Relaxed crystal structures

Mg2HgS3 (Cc), relaxed in r2SCAN+rVV10:
{"group": "Cc", "cell": {"a": 7.002, "b": 12.135, "c": 7.022, "beta": 109.55}, "sites": [["Mg", "4a", 0, 0.0819, 0], ["Mg", "4a", 0.0031, 0.2487, 0.5], ["Hg", "4a", 0.0031, 0.4129, 0.0007], ["S", "4a", 0.369, 0.0886, 0.1144], ["S", "4a", 0.3725, 0.2587, 0.6311], ["S", "4a", 0.3909, 0.4162, 0.1316]]}
